Relaxed point defects in ZnV2O6 (Pbcn)

Each is one defect in a periodic cell, named by the atoms that it adds and removes. Nearby atoms may have rearranged, and its site needn't be the most stable one. Unless it was free, the lattice is the bulk crystal's, which may come from another functional.

V in place of one O atom (O95V33Zn16, charge +2, atomic moments summing to 4.6 μB), loosely relaxed in r2SCAN:
144
Lattice="0 5.5892 -9.5559 0 5.5892 9.5559 13.5147 0 0" pbc="T T T"
V 2.17 6.035 -8.465
O 3.457 4.922 -7.644
O 12.416 4.942 -7.645
O 8.091 5.054 -7.426
O 5.446 6.236 -6.838
O 1.367 6.378 -6.848
O 10.102 6.36 -6.719
Zn 0.004 4.491 -6.018
V 4.534 4.627 -5.958
V 8.955 4.577 -5.956
Zn 6.802 7.398 -5.956
V 11.276 7.368 -5.878
V 2.151 7.572 -5.709
O 7.872 3.497 -5.266
O 12.41 6.271 -5.295
O 3.326 3.564 -5.199
O 3.436 6.367 -5.192
O 12.182 3.356 -5.041
O 8.091 6.161 -5.04
O 5.422 5.057 -4.485
O 1.116 4.926 -4.372
O 1.144 7.804 -4.397
O 10.078 4.846 -4.34
O 10.193 7.645 -4.331
O 5.633 7.719 -4.302
V 2.191 3.861 -3.651
Zn 6.764 3.848 -3.597
V 11.295 3.809 -3.588
V 4.556 6.639 -3.633
V 8.94 6.602 -3.554
Zn 13.364 6.541 -3.531
O 3.376 2.078 -2.872
O 7.891 2.135 -2.885
O 12.358 4.905 -2.867
O 7.887 7.704 -2.868
O 3.386 4.854 -2.822
O 3.287 7.669 -2.838
O 8.078 5.05 -2.66
O 12.18 2.266 -2.649
O 12.171 7.86 -2.632
O 1.291 3.386 -2.146
O 5.394 6.148 -2.126
O 1.322 8.965 -2.06
O 5.655 9.007 -1.979
O 5.606 3.511 -1.946
O 10.19 3.551 -1.937
O 1.105 6.239 -1.948
O 10.074 6.351 -1.945
O 10.187 9.157 -1.94
V 2.206 1.894 -1.377
Zn 6.817 1.77 -1.254
V 2.196 7.302 -1.267
V 4.608 10.106 -1.289
V 11.28 1.806 -1.197
Zn 13.446 4.545 -1.21
V 4.548 4.589 -1.241
V 8.969 4.591 -1.184
Zn 6.754 7.335 -1.211
V 11.288 7.385 -1.169
V 8.954 10.172 -1.164
Zn 13.453 10.167 -1.203
O 12.364 0.699 -0.506
O 7.907 3.505 -0.492
O 3.419 6.313 -0.458
O 12.358 6.287 -0.484
O 3.422 9.101 -0.45
O 7.907 9.058 -0.488
O 3.283 3.544 -0.412
O 8.113 0.572 -0.261
O 8.07 6.163 -0.264
O 3.463 0.771 -0.232
O 12.2 3.355 -0.214
O 12.182 8.95 -0.242
O 1.306 7.745 0.228
O 5.608 10.524 0.218
O 5.421 5.011 0.253
O 5.747 2.167 0.391
O 10.073 4.877 0.445
O 1.116 10.434 0.442
O 1.445 2.106 0.452
O 10.2 2.066 0.453
O 1.052 4.941 0.461
O 5.64 7.656 0.479
O 10.17 7.653 0.452
O 10.099 10.44 0.454
V 4.978 0.82 1.043
V 2.158 3.899 1.112
V 8.975 1.038 1.216
Zn 13.157 1.151 1.212
Zn 6.778 3.824 1.182
V 11.295 3.866 1.236
V 4.597 6.544 1.163
V 8.95 6.615 1.202
Zn 13.447 6.641 1.204
V 2.346 9.027 1.169
Zn 6.848 9.332 1.238
V 11.319 9.425 1.226
O 7.909 2.127 1.918
O 3.42 4.823 1.925
O 12.37 4.956 1.931
O 7.872 7.697 1.931
O 3.346 7.569 1.974
O 8.055 5.048 2.124
O 12.182 7.859 2.14
O 12.149 2.368 2.214
O 1.431 3.351 2.649
O 5.438 6.117 2.66
O 1.36 8.891 2.7
O 5.56 3.482 2.837
O 10.155 3.587 2.833
O 10.071 6.348 2.833
O 10.186 9.148 2.832
O 1.107 6.248 2.883
O 5.592 9.141 2.864
V 4.543 4.589 3.573
V 8.938 4.593 3.594
Zn 13.494 4.557 3.588
V 2.152 7.347 3.596
Zn 6.759 7.354 3.58
V 11.295 7.365 3.606
O 7.867 3.492 4.296
O 3.434 6.31 4.347
O 12.374 6.288 4.308
O 3.288 3.469 4.359
O 12.179 3.376 4.54
O 8.066 6.158 4.517
O 5.413 4.997 5.049
O 1.319 7.81 5.077
O 10.065 4.862 5.227
O 5.654 7.696 5.231
O 10.181 7.653 5.215
O 1.132 4.868 5.275
V 4.575 6.617 5.926
V 11.297 3.849 6.001
Zn 6.814 3.854 5.965
V 8.953 6.618 5.976
Zn 13.481 6.629 5.983
V 2.203 3.844 6.054
O 12.376 4.939 6.687
O 3.429 4.877 6.762
O 8.082 5.059 6.918
O 5.437 6.136 7.429
O 1.122 6.312 7.641
O 10.081 6.367 7.599

V in place of one O atom (O95V33Zn16, charge +4, atomic moments summing to 2.8 μB), loosely relaxed in r2SCAN:
144
Lattice="0 5.5892 -9.5559 0 5.5892 9.5559 13.5147 0 0" pbc="T T T"
V 2.107 6.037 -8.481
O 3.439 4.963 -7.654
O 12.422 4.938 -7.643
O 8.09 5.057 -7.415
O 5.421 6.256 -6.918
O 1.333 6.43 -6.837
O 10.102 6.361 -6.718
Zn 13.435 4.523 -5.967
V 4.534 4.626 -5.979
Zn 6.825 7.377 -5.964
V 8.956 4.565 -5.945
V 11.264 7.373 -5.87
V 2.148 7.574 -5.709
O 7.86 3.484 -5.271
O 12.404 6.275 -5.286
O 3.31 3.57 -5.235
O 3.411 6.427 -5.232
O 12.173 3.337 -5.024
O 8.088 6.149 -5.034
O 5.415 5.063 -4.52
O 1.118 4.941 -4.376
O 1.159 7.797 -4.385
O 10.071 4.839 -4.337
O 10.188 7.646 -4.326
O 5.622 7.697 -4.319
V 2.191 3.882 -3.658
Zn 6.785 3.85 -3.597
V 11.283 3.808 -3.57
V 4.572 6.628 -3.598
V 8.942 6.603 -3.551
Zn 13.337 6.553 -3.523
O 3.383 2.093 -2.876
O 7.891 2.139 -2.903
O 12.356 4.905 -2.868
O 7.881 7.711 -2.878
O 3.41 4.876 -2.845
O 3.3 7.67 -2.827
O 12.178 2.268 -2.637
O 8.075 5.053 -2.649
O 12.173 7.87 -2.621
O 1.297 3.411 -2.156
O 5.423 6.163 -2.12
O 1.335 8.974 -2.058
O 5.646 8.995 -1.986
O 5.609 3.51 -1.942
O 10.184 3.545 -1.935
O 1.111 6.241 -1.946
O 10.072 6.351 -1.946
O 10.188 9.158 -1.935
V 2.2 1.929 -1.382
V 4.586 10.093 -1.357
Zn 6.865 1.767 -1.266
V 2.2 7.297 -1.276
V 11.277 1.794 -1.191
Zn 13.42 4.541 -1.203
V 4.552 4.586 -1.237
V 8.963 4.581 -1.176
Zn 6.814 7.331 -1.201
V 11.285 7.377 -1.163
Zn 13.414 10.149 -1.214
V 8.956 10.166 -1.165
O 12.37 0.685 -0.511
O 7.891 3.487 -0.496
O 3.429 6.323 -0.458
O 12.362 6.279 -0.489
O 7.907 9.042 -0.488
O 3.293 3.563 -0.412
O 3.443 9.173 -0.437
O 8.114 0.562 -0.254
O 3.479 0.843 -0.166
O 12.196 3.344 -0.207
O 8.078 6.142 -0.25
O 12.181 8.936 -0.231
O 1.331 7.752 0.233
O 5.677 10.521 0.198
O 5.427 5.008 0.262
O 5.744 2.084 0.41
O 10.069 4.867 0.445
O 1.139 10.393 0.4
O 1.442 2.124 0.46
O 10.2 2.057 0.455
O 1.055 4.954 0.461
O 10.174 7.647 0.459
O 5.644 7.654 0.474
O 10.099 10.433 0.459
V 4.973 0.718 0.965
V 2.155 3.909 1.11
V 4.606 6.541 1.146
V 8.977 1.037 1.222
Zn 13.09 1.145 1.224
Zn 6.811 3.825 1.18
V 11.296 3.869 1.241
V 8.967 6.601 1.214
Zn 13.437 6.64 1.198
V 2.288 9.015 1.245
V 11.313 9.418 1.231
Zn 6.912 9.307 1.253
O 7.899 2.127 1.91
O 3.413 4.829 1.929
O 12.376 4.963 1.925
O 7.878 7.676 1.942
O 3.354 7.615 1.964
O 8.056 5.044 2.135
O 12.19 7.857 2.148
O 12.144 2.386 2.232
O 1.437 3.364 2.661
O 5.424 6.121 2.666
O 1.316 8.958 2.666
O 5.562 3.474 2.821
O 10.156 3.58 2.837
O 10.08 6.336 2.835
O 10.184 9.143 2.835
O 5.584 9.153 2.837
O 1.132 6.284 2.881
V 4.568 4.586 3.555
V 8.939 4.581 3.601
Zn 13.469 4.561 3.581
V 2.199 7.33 3.624
Zn 6.786 7.339 3.589
V 11.302 7.353 3.61
O 3.266 3.468 4.341
O 7.863 3.476 4.289
O 12.389 6.277 4.305
O 3.426 6.294 4.358
O 12.183 3.372 4.55
O 8.064 6.139 4.526
O 5.406 4.981 5.042
O 1.323 7.827 5.064
O 10.063 4.856 5.231
O 10.181 7.64 5.215
O 5.644 7.683 5.223
O 1.134 4.868 5.275
V 4.577 6.623 5.944
V 2.188 3.835 6.043
Zn 6.837 3.848 5.955
V 11.298 3.853 6.004
V 8.958 6.613 5.975
Zn 13.463 6.644 5.988
O 12.38 4.949 6.681
O 3.44 4.881 6.762
O 8.073 5.058 6.928
O 5.43 6.14 7.455
O 1.142 6.326 7.648
O 10.078 6.36 7.603

V in place of one O atom (O95V33Zn16, charge +6, atomic moments summing to 1 μB), loosely relaxed in r2SCAN:
144
Lattice="0 5.5892 -9.5559 0 5.5892 9.5559 13.5147 0 0" pbc="T T T"
Zn 0.278 6.136 -8.32
O 12.416 4.881 -7.684
O 3.375 4.817 -7.62
O 8.088 5.082 -7.457
O 5.395 6.185 -6.937
O 10.135 6.385 -6.739
O 1.186 6.169 -6.606
V 4.505 4.553 -5.98
V 8.96 4.572 -5.965
V 2.21 7.345 -5.988
Zn 6.728 7.351 -5.973
Zn 0.032 4.48 -5.936
V 11.319 7.329 -5.875
O 7.879 3.496 -5.289
O 3.313 3.507 -5.21
O 12.391 6.227 -5.239
O 3.465 6.331 -5.242
O 12.184 3.323 -5.085
O 8.107 6.183 -5.083
O 5.421 5.022 -4.536
O 1.346 7.81 -4.531
O 10.068 4.869 -4.377
O 10.211 7.658 -4.358
O 1.12 4.852 -4.269
O 5.643 7.721 -4.313
V 11.284 3.822 -3.667
V 4.568 6.617 -3.664
V 2.207 3.776 -3.59
Zn 6.712 3.801 -3.642
Zn 0.027 6.628 -3.593
V 8.947 6.64 -3.596
O 7.878 2.141 -2.883
O 12.34 4.865 -2.907
O 3.375 7.571 -2.853
O 7.887 7.711 -2.88
O 3.255 1.982 -2.841
O 3.414 4.786 -2.817
O 7.998 5.051 -2.714
O 12.19 7.8 -2.655
O 12.157 2.213 -2.592
O 1.397 8.816 -2.171
O 1.302 3.268 -2.108
O 5.471 6.114 -2.142
O 10.104 3.573 -1.994
O 10.04 6.317 -1.971
O 10.159 9.125 -1.978
O 5.626 3.476 -1.927
O 1.131 6.191 -1.942
O 5.646 9.069 -1.918
V 2.186 1.687 -1.37
V 10.951 2.22 -1.347
Zn 0.014 4.581 -1.31
V 4.65 4.671 -1.288
Zn 0.052 9.885 -1.302
V 4.507 10.109 -1.257
Zn 6.734 1.777 -1.225
V 8.73 4.8 -1.175
V 2.191 7.277 -1.224
V 11.319 7.331 -1.208
Zn 6.726 7.433 -1.211
V 8.991 10.179 -1.195
O 7.847 3.555 -0.497
O 12.36 6.226 -0.493
O 3.376 9.062 -0.454
O 7.892 9.145 -0.468
O 3.33 0.761 -0.446
O 3.312 3.498 -0.419
O 3.456 6.283 -0.447
O 8.077 0.637 -0.257
O 12.197 3.244 -0.259
O 8.007 6.193 -0.27
O 12.152 8.908 -0.289
O 1.324 7.688 0.232
O 5.388 10.666 0.244
O 1.096 2.061 0.263
O 5.432 5.018 0.252
O 1.137 10.26 0.347
O 10.024 4.883 0.408
O 10.139 7.64 0.428
O 10.13 10.483 0.407
O 5.615 2.119 0.459
O 10.217 2.131 0.46
O 1.062 4.609 0.501
O 5.641 7.72 0.471
V 4.607 0.969 1.119
V 2.572 3.717 1.135
V 8.877 0.997 1.237
V 13.493 3.166 1.176
Zn 6.723 3.832 1.205
Zn 13.498 6.536 1.18
V 4.574 6.635 1.153
V 2.254 9.273 1.204
V 11.295 9.409 1.18
Zn 6.728 9.474 1.173
V 10.92 3.766 1.295
V 8.958 6.69 1.275
O 12.381 4.679 1.833
O 3.264 2.114 1.9
O 7.869 2.136 1.917
O 3.307 7.63 1.916
O 7.869 7.764 1.919
O 3.45 4.89 1.95
O 12.292 2.168 2.11
O 8.047 5.054 2.121
O 12.164 7.777 2.095
O 1.255 3.294 2.609
O 5.426 6.156 2.641
O 1.309 8.87 2.641
O 10.128 3.548 2.821
O 1.104 6.206 2.847
O 10.047 6.342 2.799
O 5.603 9.111 2.83
O 10.178 9.154 2.793
O 5.614 3.513 2.87
Zn 6.693 7.404 3.548
V 4.584 4.603 3.619
V 2.155 7.304 3.577
V 11.326 7.354 3.572
Zn 0.005 4.591 3.657
V 8.828 4.692 3.653
O 3.326 3.543 4.32
O 7.85 3.523 4.307
O 3.429 6.299 4.325
O 12.358 6.251 4.292
O 12.181 3.351 4.505
O 8.034 6.184 4.499
O 1.284 7.763 5.027
O 5.461 5.036 5.076
O 10.074 4.867 5.204
O 10.175 7.647 5.217
O 5.605 7.696 5.244
O 1.123 4.886 5.303
V 2.226 3.788 5.912
V 4.575 6.577 5.937
Zn 6.778 3.842 6.01
V 11.28 3.835 5.972
V 8.937 6.634 5.991
Zn 13.453 6.592 6
O 3.436 4.813 6.739
O 12.341 4.89 6.76
O 8.096 5.081 6.898
O 5.393 6.171 7.434
O 1.033 6.174 7.666
O 10.058 6.397 7.669

V in place of one Zn atom (O96V33Zn15, charge +3), loosely relaxed in r2SCAN:
144
Lattice="0 5.5892 -9.5559 0 5.5892 9.5559 13.5147 0 0" pbc="T T T"
O 12.441 4.972 -7.677
O 3.405 4.855 -7.617
O 8.111 5.054 -7.423
O 5.418 6.174 -6.907
O 1.066 6.337 -6.827
O 10.154 6.378 -6.737
Zn 13.497 4.535 -5.966
V 4.543 4.568 -5.992
Zn 6.766 7.342 -5.966
V 2.216 7.401 -5.989
V 8.958 4.542 -5.944
V 11.246 7.353 -5.817
O 7.876 3.462 -5.266
O 3.398 6.347 -5.254
O 3.32 3.546 -5.217
O 12.388 6.266 -5.239
O 12.192 3.345 -5.031
O 8.111 6.147 -5.049
O 5.417 5.027 -4.52
O 1.318 7.812 -4.546
O 10.077 4.82 -4.333
O 1.123 4.922 -4.32
O 10.203 7.603 -4.341
O 5.629 7.68 -4.301
V 2.177 3.827 -3.612
Zn 6.736 3.814 -3.59
V 11.313 3.804 -3.57
V 4.562 6.596 -3.583
Zn 13.51 6.624 -3.568
V 8.924 6.555 -3.532
O 7.885 2.09 -2.871
O 12.375 4.892 -2.864
O 7.882 7.672 -2.859
O 3.313 2.015 -2.833
O 3.408 4.829 -2.829
O 3.321 7.622 -2.838
O 8.075 5.018 -2.665
O 12.191 7.836 -2.651
O 12.194 2.224 -2.626
O 1.312 3.338 -2.116
O 5.422 6.13 -2.118
O 1.324 8.935 -2.141
O 10.087 6.324 -1.952
O 10.196 9.135 -1.956
O 5.599 3.474 -1.916
O 10.18 3.509 -1.926
O 1.12 6.275 -1.908
O 5.641 9.053 -1.908
V 2.271 1.766 -1.358
Zn 6.748 1.755 -1.206
V 11.3 1.806 -1.179
V 4.523 4.546 -1.199
Zn 0.002 4.56 -1.191
V 8.951 4.564 -1.178
Zn 6.751 7.331 -1.174
V 2.196 7.36 -1.213
V 11.307 7.366 -1.18
Zn 0.02 10.127 -1.205
V 4.562 10.134 -1.227
V 8.975 10.155 -1.18
O 7.885 3.487 -0.471
O 12.386 6.297 -0.47
O 7.895 9.092 -0.469
O 3.362 0.791 -0.436
O 3.267 3.495 -0.43
O 3.418 6.338 -0.435
O 3.307 9.156 -0.446
O 8.095 0.585 -0.266
O 12.451 0.745 -0.346
O 12.17 3.382 -0.29
O 8.085 6.14 -0.263
O 12.192 8.963 -0.258
O 5.399 5.013 0.26
O 1.321 7.855 0.258
O 5.407 10.643 0.251
O 1.113 2.099 0.351
O 10.092 4.878 0.427
O 10.183 7.655 0.434
O 10.111 10.442 0.444
O 5.624 2.107 0.467
O 10.224 2.077 0.472
O 1.129 4.865 0.478
O 5.629 7.707 0.476
O 1.076 10.563 0.505
V 4.563 1.03 1.183
V 8.948 1.028 1.2
V 0.002 1.083 1.195
V 2.242 3.843 1.216
V 11.273 3.843 1.166
Zn 6.759 3.855 1.193
Zn 0 6.641 1.192
V 4.547 6.633 1.173
V 8.966 6.632 1.207
V 2.181 9.431 1.172
Zn 6.759 9.45 1.193
V 11.338 9.429 1.21
O 3.292 2.08 1.911
O 7.89 2.106 1.916
O 12.386 4.863 1.904
O 3.334 7.656 1.949
O 7.886 7.707 1.905
O 12.401 2.098 2.033
O 3.422 4.879 1.955
O 8.119 5.014 2.123
O 12.194 7.856 2.125
O 5.429 6.137 2.645
O 1.325 8.961 2.641
O 1.344 3.384 2.672
O 10.248 3.494 2.811
O 10.099 6.336 2.817
O 10.208 9.154 2.829
O 5.631 3.487 2.855
O 1.129 6.299 2.853
O 5.622 9.093 2.852
V 8.995 4.544 3.584
Zn -0.001 4.564 3.573
V 4.566 4.566 3.56
Zn 6.766 7.328 3.553
V 2.206 7.369 3.564
V 11.318 7.358 3.596
O 3.333 3.507 4.307
O 7.917 3.473 4.298
O 3.429 6.325 4.334
O 12.395 6.274 4.291
O 12.204 3.34 4.498
O 8.093 6.13 4.5
O 5.442 5.015 5.048
O 1.323 7.834 5.035
O 10.108 4.827 5.212
O 1.141 4.893 5.246
O 10.195 7.62 5.221
O 5.635 7.672 5.24
V 4.591 6.555 5.911
V 2.204 3.806 5.953
Zn 6.783 3.815 5.974
V 11.341 3.825 5.994
Zn 0.002 6.625 5.954
V 8.952 6.595 5.966
O 3.438 4.822 6.715
O 12.394 4.922 6.702
O 8.1 5.028 6.903
O 5.403 6.147 7.431
O 1.128 6.267 7.622
O 10.117 6.345 7.637

V in place of one Zn atom (O96V33Zn15, charge +2, atomic moments summing to 1 μB), loosely relaxed in r2SCAN:
144
Lattice="0 5.5892 -9.5559 0 5.5892 9.5559 13.5147 0 0" pbc="T T T"
O 12.45 4.986 -7.685
O 3.408 4.851 -7.615
O 8.094 5.036 -7.429
O 5.424 6.158 -6.901
O 1.067 6.364 -6.748
O 10.12 6.352 -6.742
Zn 13.506 4.544 -5.968
V 4.549 4.565 -5.983
V 8.954 4.551 -5.953
Zn 6.766 7.34 -5.966
V 2.217 7.398 -5.972
V 11.291 7.347 -5.907
O 7.878 3.466 -5.264
O 3.319 3.544 -5.215
O 3.407 6.338 -5.229
O 12.386 6.262 -5.249
O 8.101 6.14 -5.051
O 12.194 3.354 -5.038
O 5.423 5.02 -4.513
O 1.327 7.828 -4.511
O 10.21 7.613 -4.361
O 10.08 4.827 -4.341
O 1.123 4.916 -4.309
O 5.63 7.679 -4.298
V 2.178 3.822 -3.603
Zn 6.76 3.826 -3.579
V 11.317 3.814 -3.573
V 4.558 6.597 -3.584
V 8.953 6.578 -3.558
Zn 13.508 6.634 -3.575
O 7.883 2.09 -2.873
O 12.38 4.903 -2.868
O 7.893 7.679 -2.871
O 3.315 2.021 -2.826
O 3.411 4.828 -2.825
O 3.329 7.626 -2.825
O 8.093 5.03 -2.659
O 12.189 2.235 -2.646
O 12.193 7.84 -2.65
O 1.313 3.341 -2.11
O 5.423 6.127 -2.116
O 1.325 8.944 -2.129
O 10.096 6.331 -1.954
O 10.194 9.134 -1.953
O 5.605 3.471 -1.913
O 10.185 3.52 -1.94
O 1.121 6.28 -1.906
O 5.64 9.051 -1.909
V 2.264 1.762 -1.332
Zn 6.76 1.748 -1.199
V 11.288 1.802 -1.194
V 4.532 4.546 -1.2
V 8.962 4.56 -1.167
Zn 13.511 4.567 -1.193
Zn 6.761 7.329 -1.191
V 2.198 7.362 -1.209
V 11.306 7.367 -1.181
Zn 0 10.134 -1.209
V 4.562 10.133 -1.225
V 8.962 10.153 -1.184
O 7.878 3.482 -0.481
O 12.389 6.297 -0.472
O 7.891 9.075 -0.478
O 12.407 0.75 -0.394
O 3.379 0.778 -0.441
O 3.279 3.498 -0.428
O 3.417 6.334 -0.433
O 3.312 9.148 -0.442
O 8.087 0.557 -0.267
O 12.178 3.376 -0.287
O 8.087 6.141 -0.266
O 12.192 8.964 -0.254
O 1.178 2.104 0.343
O 5.405 5.011 0.264
O 1.322 7.851 0.264
O 5.41 10.63 0.255
O 10.181 2.062 0.437
O 10.091 4.845 0.431
O 10.186 7.65 0.435
O 10.106 10.433 0.442
O 5.625 2.099 0.472
O 1.132 4.871 0.48
O 5.631 7.697 0.472
O 1.084 10.559 0.491
V 4.563 1.022 1.191
V 8.952 1.026 1.203
V 0.032 1.062 1.17
V 2.229 3.831 1.209
Zn 6.763 3.845 1.193
V 11.312 3.813 1.194
V 4.55 6.626 1.174
V 8.968 6.619 1.203
Zn 13.511 6.64 1.194
V 2.183 9.431 1.17
Zn 6.759 9.433 1.19
V 11.339 9.436 1.212
O 3.311 2.063 1.932
O 7.88 2.102 1.911
O 12.393 4.885 1.904
O 3.335 7.653 1.95
O 7.889 7.695 1.906
O 3.426 4.864 1.953
O 12.284 2.158 2.059
O 8.109 5.018 2.122
O 12.197 7.863 2.124
O 5.429 6.14 2.648
O 1.326 8.964 2.64
O 1.342 3.385 2.673
O 10.226 3.512 2.818
O 10.101 6.337 2.817
O 10.21 9.154 2.825
O 5.632 3.485 2.861
O 1.131 6.299 2.856
O 5.621 9.082 2.859
V 8.984 4.546 3.586
V 4.562 4.566 3.559
Zn 13.511 4.567 3.58
Zn 6.763 7.337 3.565
V 2.207 7.371 3.566
V 11.313 7.365 3.592
O 3.331 3.522 4.318
O 7.905 3.473 4.295
O 3.428 6.332 4.337
O 12.394 6.283 4.287
O 12.206 3.346 4.503
O 8.086 6.135 4.5
O 5.439 5.021 5.047
O 1.323 7.835 5.037
O 10.098 4.833 5.209
O 10.188 7.627 5.21
O 1.138 4.905 5.252
O 5.631 7.676 5.252
V 4.585 6.561 5.923
V 2.196 3.813 5.958
Zn 6.775 3.815 5.971
V 11.333 3.818 5.982
V 8.953 6.597 5.964
Zn 13.508 6.631 5.956
O 3.44 4.825 6.722
O 12.39 4.917 6.693
O 8.09 5.025 6.898
O 5.41 6.144 7.435
O 1.131 6.271 7.623
O 10.102 6.339 7.615
